Relaxed structures: I41md TaAs(001) on P-421c Pd4S(001)

9 cells of TaAs(001) on 4 of Pd4S(001), with [100] along [100]; the film is strained by −0.4% and −0.4% in the plane and +0.5% along its normal. The learned potential PET-MAD placed the film on the substrate, for up to three pairs of terminations. DFT then relaxed up to 6 Å on each side of the interface, with the rest of the substrate held and the rest of the film rigid, and the same atoms of each slab alone.

The interface (36 As, 80 Pd, 20 S and 36 Ta atoms), relaxed in r2SCAN+rVV10:
172
Lattice="10.2712 0 0 0 10.2712 0 0 0 38.4" pbc="T T F"
S 2.581 2.565 6.961
S 7.716 2.565 6.961
S 2.581 7.701 6.961
S 7.716 7.701 6.961
Pd 3.725 0.751 7.786
Pd 8.861 0.751 7.786
Pd 1.427 4.378 7.777
Pd 6.563 4.378 7.777
Pd 3.725 5.886 7.786
Pd 8.861 5.886 7.786
Pd 1.427 9.513 7.777
Pd 6.563 9.513 7.777
Pd 1.153 1.764 8.619
Pd 6.289 1.764 8.619
Pd 4.003 3.361 8.624
Pd 9.138 3.361 8.624
Pd 1.153 6.899 8.619
Pd 6.289 6.899 8.619
Pd 4.003 8.497 8.624
Pd 9.138 8.497 8.624
S 0.001 0.001 9.662
S 5.137 0.001 9.662
S 0.001 5.137 9.662
S 5.137 5.137 9.662
Pd 3.299 1.227 10.495
Pd 8.434 1.227 10.495
Pd 1.836 3.902 10.489
Pd 6.972 3.902 10.489
Pd 3.299 6.362 10.495
Pd 8.434 6.362 10.495
Pd 1.836 9.037 10.489
Pd 6.972 9.037 10.489
Pd 0.748 1.368 11.509
Pd 5.883 1.368 11.509
Pd 4.386 3.766 11.512
Pd 9.522 3.766 11.512
Pd 0.748 6.503 11.509
Pd 5.883 6.503 11.509
Pd 4.386 8.902 11.512
Pd 9.522 8.902 11.512
S 2.568 2.568 12.38
S 7.703 2.568 12.38
S 2.568 7.703 12.38
S 7.703 7.703 12.38
Pd 3.76 0.757 13.262
Pd 8.895 0.757 13.262
Pd 1.376 4.378 13.262
Pd 6.511 4.378 13.262
Pd 3.76 5.893 13.262
Pd 8.895 5.893 13.262
Pd 1.376 9.514 13.262
Pd 6.511 9.514 13.262
Pd 1.192 1.81 14.297
Pd 6.328 1.81 14.297
Pd 3.944 3.325 14.297
Pd 9.079 3.325 14.297
Pd 1.192 6.946 14.297
Pd 6.328 6.946 14.297
Pd 3.944 8.461 14.297
Pd 9.079 8.461 14.297
S 0.038 5.132 15.116
S 0.003 10.25 15.12
S 5.192 10.228 15.126
S 5.026 5.199 15.209
Pd 1.882 3.96 15.929
Pd 3.372 1.087 15.993
Pd 8.428 1.156 16.034
Pd 8.475 6.269 15.998
Pd 6.881 3.967 16.057
Pd 1.814 9.058 16.075
Pd 6.823 9.067 16.231
Pd 3.263 6.415 16.25
Pd 0.727 1.272 17.021
Pd 9.588 3.805 16.991
Pd 5.86 1.405 17.086
Pd 5.835 6.412 17.107
Pd 9.508 9.011 17.08
Pd 0.659 6.587 17.16
Pd 4.401 3.915 17.292
Pd 4.342 8.918 17.36
S 2.632 2.469 17.636
S 7.754 2.585 17.726
S 7.767 7.544 17.734
S 2.363 7.937 18.058
Pd 1.575 4.383 18.566
Pd 3.95 0.967 19.023
Pd 9.032 1.055 19.084
Pd 5.931 7.948 19.439
Pd 0.878 9.322 19.409
Pd 6.482 0.231 19.5
Pd 1.321 1.82 19.616
Pd 5.397 5.304 19.639
Pd 7.93 5.843 19.585
Pd 9.573 3.66 19.657
Pd 2.977 6.315 19.653
Pd 8.6 8.685 19.651
Pd 6.803 2.98 19.839
Pd 0.218 6.36 19.849
Pd 3.622 3.387 19.958
Pd 3.477 8.927 20.143
Ta 1.401 3.906 21.496
Ta 8.389 0.386 21.59
Ta 4.99 0.512 21.602
Ta 1.535 0.406 21.693
Ta 4.979 7.224 21.695
Ta 1.573 7.418 21.718
Ta 8.352 3.988 21.809
Ta 8.388 7.296 21.771
Ta 5.093 3.945 21.874
As 3.226 2.21 22.605
As 10.075 2.155 22.629
As 6.733 2.138 22.685
As 3.182 5.579 22.657
As 10.144 5.633 22.716
As 6.645 9.022 22.679
As 10.085 9.045 22.713
As 3.32 9.054 22.724
As 6.705 5.665 22.812
Ta 3.261 0.499 24.645
Ta 3.271 3.887 24.626
Ta 10.081 3.879 24.645
Ta 3.25 7.306 24.642
Ta 6.676 0.458 24.67
Ta 10.117 0.486 24.653
Ta 6.692 3.87 24.684
Ta 10.123 7.325 24.673
Ta 6.681 7.357 24.706
As 1.55 2.193 25.627
As 4.967 2.179 25.637
As 8.397 2.166 25.645
As 1.547 5.586 25.634
As 4.966 5.601 25.642
As 8.401 5.611 25.649
As 1.56 9.042 25.636
As 4.95 9.041 25.645
As 8.408 9.043 25.646
Ta 3.26 2.188 27.594
Ta 6.684 2.188 27.594
Ta 10.107 2.188 27.594
Ta 3.26 5.612 27.594
Ta 6.684 5.612 27.594
Ta 10.107 5.612 27.594
Ta 3.26 9.036 27.594
Ta 6.684 9.036 27.594
Ta 10.107 9.036 27.594
As 1.549 0.476 28.583
As 4.972 0.476 28.583
As 8.396 0.476 28.583
As 1.549 3.9 28.583
As 4.972 3.9 28.583
As 8.396 3.9 28.583
As 1.549 7.323 28.583
As 4.972 7.323 28.583
As 8.396 7.323 28.583
Ta 1.551 2.185 30.59
Ta 4.975 2.185 30.59
Ta 8.399 2.185 30.59
Ta 1.551 5.609 30.59
Ta 4.975 5.609 30.59
Ta 8.399 5.609 30.59
Ta 1.551 9.033 30.59
Ta 4.975 9.033 30.59
Ta 8.399 9.033 30.59
As 3.261 0.473 31.553
As 6.684 0.473 31.553
As 10.108 0.473 31.553
As 3.261 3.897 31.553
As 6.684 3.897 31.553
As 10.108 3.897 31.553
As 3.261 7.321 31.553
As 6.684 7.321 31.553
As 10.108 7.321 31.553

The strained slab of I41md TaAs(001) alone (36 As and 36 Ta atoms), relaxed in r2SCAN+rVV10:
72
Lattice="10.2712 0 0 0 10.2712 0 0 0 24" pbc="T T F"
As 3.282 2.141 6.292
As 3.282 5.565 6.291
As 3.283 8.989 6.291
Ta 1.986 0.429 7.829
Ta 4.577 0.429 7.83
Ta 1.984 3.853 7.827
Ta 4.575 3.853 7.832
Ta 1.986 7.277 7.829
Ta 4.578 7.277 7.83
Ta 8.418 0.429 8.19
Ta 8.42 3.853 8.19
Ta 8.418 7.277 8.19
As 0.067 2.14 8.432
As 6.498 2.142 8.432
As 0.067 5.565 8.432
As 6.498 5.564 8.432
As 0.067 8.988 8.432
As 6.498 8.988 8.432
Ta 3.284 0.429 10.387
Ta 3.283 3.852 10.387
Ta 3.284 7.276 10.387
Ta 6.71 0.429 10.467
Ta 10.128 0.428 10.467
Ta 6.71 3.852 10.467
Ta 10.129 3.852 10.467
Ta 6.71 7.276 10.467
Ta 10.128 7.277 10.467
As 1.611 2.14 11.442
As 4.956 2.141 11.442
As 1.611 5.564 11.442
As 4.956 5.564 11.442
As 1.612 8.988 11.442
As 4.956 8.988 11.442
As 8.419 2.141 11.488
As 8.419 5.564 11.488
As 8.419 8.988 11.488
Ta 3.284 2.14 13.439
Ta 6.707 2.14 13.439
Ta 10.131 2.14 13.439
Ta 3.284 5.564 13.439
Ta 6.707 5.564 13.439
Ta 10.131 5.564 13.439
Ta 3.284 8.987 13.439
Ta 6.707 8.987 13.439
Ta 10.131 8.987 13.439
As 1.572 0.428 14.428
As 4.996 0.428 14.428
As 8.42 0.428 14.428
As 1.572 3.851 14.428
As 4.996 3.851 14.428
As 8.42 3.851 14.428
As 1.572 7.275 14.428
As 4.996 7.275 14.428
As 8.42 7.275 14.428
Ta 1.575 2.137 16.435
Ta 4.999 2.137 16.435
Ta 8.422 2.137 16.435
Ta 1.575 5.561 16.435
Ta 4.999 5.561 16.435
Ta 8.422 5.561 16.435
Ta 1.575 8.985 16.435
Ta 4.999 8.985 16.435
Ta 8.422 8.985 16.435
As 3.284 0.425 17.399
As 6.708 0.425 17.399
As 10.132 0.425 17.399
As 3.284 3.849 17.399
As 6.708 3.849 17.399
As 10.132 3.849 17.399
As 3.284 7.273 17.399
As 6.708 7.273 17.399
As 10.132 7.273 17.399

The interface (36 As, 80 Pd, 20 S and 36 Ta atoms), relaxed in r2SCAN+rVV10:
172
Lattice="10.2712 0 0 0 10.2712 0 0 0 38.4" pbc="T T F"
Pd 3.708 0.777 7.137
Pd 8.844 0.777 7.137
Pd 1.426 4.351 7.135
Pd 6.562 4.351 7.135
Pd 3.708 5.913 7.137
Pd 8.844 5.913 7.137
Pd 1.426 9.487 7.135
Pd 6.562 9.487 7.135
Pd 1.223 1.835 7.992
Pd 6.358 1.835 7.992
Pd 3.909 3.294 7.992
Pd 9.045 3.294 7.992
Pd 1.223 6.971 7.992
Pd 6.358 6.971 7.992
Pd 3.909 8.429 7.992
Pd 9.045 8.429 7.992
S 0 5.132 8.773
S 5.136 5.132 8.773
S 0 10.268 8.773
S 5.136 10.268 8.773
Pd 3.316 1.217 9.794
Pd 8.452 1.217 9.794
Pd 1.822 3.913 9.794
Pd 6.957 3.913 9.794
Pd 3.316 6.353 9.794
Pd 8.452 6.353 9.794
Pd 1.822 9.049 9.794
Pd 6.957 9.049 9.794
Pd 0.754 1.359 10.804
Pd 5.889 1.359 10.804
Pd 4.383 3.774 10.806
Pd 9.518 3.774 10.806
Pd 0.754 6.495 10.804
Pd 5.889 6.495 10.804
Pd 4.383 8.91 10.806
Pd 9.518 8.91 10.806
S 2.568 2.567 11.679
S 7.704 2.567 11.679
S 2.568 7.702 11.679
S 7.704 7.702 11.679
Pd 3.76 0.757 12.551
Pd 8.895 0.757 12.551
Pd 1.376 4.378 12.551
Pd 6.511 4.378 12.551
Pd 3.76 5.893 12.551
Pd 8.895 5.893 12.551
Pd 1.376 9.514 12.551
Pd 6.511 9.514 12.551
Pd 1.192 1.81 13.586
Pd 6.328 1.81 13.586
Pd 3.944 3.325 13.586
Pd 9.079 3.325 13.586
Pd 1.192 6.946 13.586
Pd 6.328 6.946 13.586
Pd 3.944 8.461 13.586
Pd 9.079 8.461 13.586
S 0 0 14.468
S 5.136 0 14.468
S 0 5.136 14.468
S 5.136 5.136 14.468
Pd 6.973 9.092 15.153
Pd 3.322 1.19 15.349
Pd 1.812 3.948 15.338
Pd 6.936 3.987 15.302
Pd 8.466 6.316 15.327
Pd 1.821 9.138 15.332
Pd 8.466 1.221 15.362
Pd 3.407 6.382 15.438
Pd 0.698 6.683 16.322
Pd 9.566 3.825 16.418
Pd 4.363 3.902 16.432
Pd 0.755 1.314 16.49
Pd 5.807 1.43 16.474
Pd 5.983 6.634 16.512
Pd 4.438 9.021 16.51
Pd 9.499 9.011 16.468
S 2.659 2.505 17.143
S 7.68 2.649 17.051
S 2.551 7.815 17.093
S 8.077 7.346 17.342
Pd 6.971 9.48 17.682
Pd 1.573 4.832 18.001
Pd 6.503 4.292 18.133
Pd 8.865 1.209 18.342
Pd 1.46 9.256 18.445
Pd 3.582 0.734 18.46
Pd 3.767 6.537 18.498
Pd 9.182 5.703 18.619
Pd 3.621 3.601 19.19
Pd 1.415 1.987 19.292
Pd 6.749 6.922 19.348
Pd 5.728 2.038 19.352
Pd 8.962 8.437 19.372
Pd 4.777 8.82 19.36
S 0.204 3.988 19.569
S 10.259 0.103 19.79
S 5.178 5.238 19.764
S 6.613 10.243 19.755
Pd 1.414 6.895 19.909
Pd 8.227 3.362 20.011
Ta 3.437 1.825 21.254
Ta 3.328 8.591 21.426
Ta 3.387 5.237 21.483
Ta 6.81 8.646 21.548
Ta 10.208 1.779 21.613
Ta 6.805 5.212 21.594
Ta 10.183 5.196 21.564
Ta 6.823 1.746 21.692
Ta 0.02 8.684 21.651
As 1.768 0.121 22.482
As 5.015 0.067 22.5
As 1.714 3.494 22.457
As 5.075 3.471 22.512
As 1.665 6.901 22.524
As 8.518 6.939 22.5
As 5.053 6.963 22.509
As 8.522 0.068 22.606
As 8.505 3.487 22.619
Ta 1.658 1.8 24.466
Ta 5.099 1.782 24.48
Ta 1.668 5.191 24.457
Ta 5.07 5.217 24.457
Ta 8.506 5.235 24.504
Ta 5.058 8.638 24.471
Ta 8.526 8.613 24.51
Ta 1.663 8.651 24.469
Ta 8.501 1.782 24.551
As 3.366 0.088 25.461
As 6.788 0.054 25.469
As 10.236 0.073 25.47
As 3.376 3.497 25.455
As 6.787 3.518 25.47
As 10.228 3.508 25.468
As 3.363 6.919 25.457
As 6.782 6.927 25.461
As 10.241 6.916 25.465
Ta 1.66 0.074 27.419
Ta 5.084 0.074 27.419
Ta 8.508 0.074 27.419
Ta 1.66 3.498 27.419
Ta 5.084 3.498 27.419
Ta 8.508 3.498 27.419
Ta 1.66 6.922 27.419
Ta 5.084 6.922 27.419
Ta 8.508 6.922 27.419
As 3.373 1.786 28.408
As 6.796 1.786 28.408
As 10.22 1.786 28.408
As 3.373 5.21 28.408
As 6.796 5.21 28.408
As 10.22 5.21 28.408
As 3.373 8.633 28.408
As 6.796 8.633 28.408
As 10.22 8.633 28.408
Ta 3.375 0.072 30.416
Ta 6.799 0.072 30.416
Ta 10.223 0.072 30.416
Ta 3.375 3.495 30.416
Ta 6.799 3.495 30.416
Ta 10.223 3.495 30.416
Ta 3.375 6.919 30.416
Ta 6.799 6.919 30.416
Ta 10.223 6.919 30.416
As 1.661 1.784 31.379
As 5.084 1.784 31.379
As 8.508 1.784 31.379
As 1.661 5.207 31.379
As 5.084 5.207 31.379
As 8.508 5.207 31.379
As 1.661 8.631 31.379
As 5.084 8.631 31.379
As 8.508 8.631 31.379

The interface (36 As, 80 Pd, 20 S and 36 Ta atoms), relaxed in r2SCAN+rVV10:
172
Lattice="10.2712 0 0 0 10.2712 0 0 0 38.4" pbc="T T F"
Pd 1.194 1.847 7.003
Pd 6.33 1.847 7.003
Pd 3.968 3.285 7.014
Pd 9.104 3.285 7.014
Pd 1.194 6.983 7.003
Pd 6.33 6.983 7.003
Pd 3.968 8.421 7.014
Pd 9.104 8.421 7.014
S 0.015 0 7.622
S 5.15 0 7.622
S 0.015 5.135 7.622
S 5.15 5.135 7.622
Pd 3.381 1.124 8.541
Pd 8.517 1.124 8.541
Pd 3.381 6.26 8.541
Pd 8.517 6.26 8.541
Pd 1.77 3.993 8.553
Pd 6.906 3.993 8.553
Pd 1.77 9.129 8.553
Pd 6.906 9.129 8.553
Pd 0.793 1.371 9.647
Pd 5.929 1.371 9.647
Pd 0.793 6.507 9.647
Pd 5.929 6.507 9.647
Pd 4.358 3.753 9.657
Pd 9.493 3.753 9.657
Pd 4.358 8.888 9.657
Pd 9.493 8.888 9.657
S 2.569 2.567 10.521
S 7.705 2.567 10.521
S 2.569 7.703 10.521
S 7.705 7.703 10.521
Pd 3.763 0.766 11.387
Pd 8.899 0.766 11.387
Pd 1.383 4.374 11.39
Pd 6.519 4.374 11.39
Pd 3.763 5.902 11.387
Pd 8.899 5.902 11.387
Pd 1.383 9.509 11.39
Pd 6.519 9.509 11.39
Pd 1.192 1.81 12.421
Pd 6.328 1.81 12.421
Pd 3.944 3.325 12.421
Pd 9.079 3.325 12.421
Pd 1.192 6.946 12.421
Pd 6.328 6.946 12.421
Pd 3.944 8.461 12.421
Pd 9.079 8.461 12.421
S 0 0 13.303
S 5.136 0 13.303
S 0 5.136 13.303
S 5.136 5.136 13.303
Pd 3.325 1.192 14.185
Pd 8.461 1.192 14.185
Pd 1.81 3.944 14.185
Pd 6.946 3.944 14.185
Pd 3.325 6.328 14.185
Pd 8.461 6.328 14.185
Pd 1.81 9.079 14.185
Pd 6.946 9.079 14.185
Pd 9.526 8.953 15.122
Pd 0.793 1.34 15.164
Pd 5.891 1.344 15.24
Pd 5.887 6.458 15.171
Pd 9.512 3.713 15.291
Pd 4.393 3.803 15.26
Pd 0.721 6.586 15.285
Pd 4.423 8.888 15.349
S 2.6 7.694 15.999
S 7.688 2.509 16.073
S 7.804 7.573 16.13
S 2.577 2.634 16.163
Pd 8.9 0.813 16.925
Pd 1.411 4.517 16.908
Pd 6.656 9.396 16.95
Pd 3.793 0.837 16.968
Pd 1.589 9.423 17.003
Pd 6.609 4.195 17.059
Pd 9.003 5.764 17.074
Pd 3.691 6.058 17.055
Pd 9.379 8.498 17.711
Pd 1.017 1.88 17.804
Pd 6.281 6.71 17.824
Pd 6.297 1.573 18.125
Pd 4.092 3.485 18.063
Pd 8.877 3.315 18.416
S 5.256 5.169 19.168
Pd 0.867 7.192 19.373
Pd 3.239 8.912 19.363
Pd 8.322 0.074 19.486
Pd 3.019 1.448 19.527
Pd 1.816 3.854 19.516
Pd 0.715 9.879 19.508
S 5.038 0.3 19.643
Pd 8.354 6.918 19.57
Pd 6.363 8.626 19.558
S 9.923 5.098 19.702
S 9.986 1.729 19.796
Pd 3.296 6.26 19.808
Pd 6.629 3.364 20.069
Ta 4.914 1.735 21.635
Ta 1.428 1.772 21.598
Ta 4.979 5.135 21.616
Ta 1.402 5.263 21.64
Ta 1.504 8.564 21.564
Ta 8.335 8.636 21.56
Ta 4.825 8.679 21.625
Ta 8.349 1.758 21.671
Ta 8.342 5.174 21.659
As 3.176 3.496 22.54
As 6.599 6.914 22.545
As 10.06 0.012 22.63
As 3.135 0.072 22.612
As 6.623 0.054 22.608
As 6.636 3.457 22.645
As 10.035 3.479 22.644
As 3.226 6.87 22.589
As 10.004 6.952 22.634
Ta 3.191 5.184 24.548
Ta 6.614 1.749 24.578
Ta 3.19 1.78 24.552
Ta 10.032 1.762 24.579
Ta 6.616 5.209 24.559
Ta 10.032 5.195 24.578
Ta 3.192 8.611 24.568
Ta 6.599 8.604 24.561
Ta 10.042 8.617 24.6
As 4.895 0.052 25.546
As 1.48 3.482 25.542
As 4.905 3.483 25.537
As 1.485 6.895 25.544
As 4.899 6.895 25.545
As 8.316 6.905 25.55
As 8.318 0.044 25.551
As 1.487 0.061 25.551
As 8.318 3.48 25.55
Ta 3.188 0.054 27.501
Ta 6.612 0.054 27.501
Ta 10.035 0.054 27.501
Ta 3.188 3.478 27.501
Ta 6.612 3.478 27.501
Ta 10.035 3.478 27.501
Ta 3.188 6.902 27.501
Ta 6.612 6.902 27.501
Ta 10.035 6.902 27.501
As 1.476 1.766 28.49
As 4.9 1.766 28.49
As 8.324 1.766 28.49
As 1.476 5.189 28.49
As 4.9 5.189 28.49
As 8.324 5.189 28.49
As 1.476 8.613 28.49
As 4.9 8.613 28.49
As 8.324 8.613 28.49
Ta 1.479 0.051 30.497
Ta 4.903 0.051 30.497
Ta 8.327 0.051 30.497
Ta 1.479 3.475 30.497
Ta 4.903 3.475 30.497
Ta 8.327 3.475 30.497
Ta 1.479 6.899 30.497
Ta 4.903 6.899 30.497
Ta 8.327 6.899 30.497
As 3.188 1.763 31.46
As 6.612 1.763 31.46
As 10.036 1.763 31.46
As 3.188 5.187 31.46
As 6.612 5.187 31.46
As 10.036 5.187 31.46
As 3.188 8.611 31.46
As 6.612 8.611 31.46
As 10.036 8.611 31.46
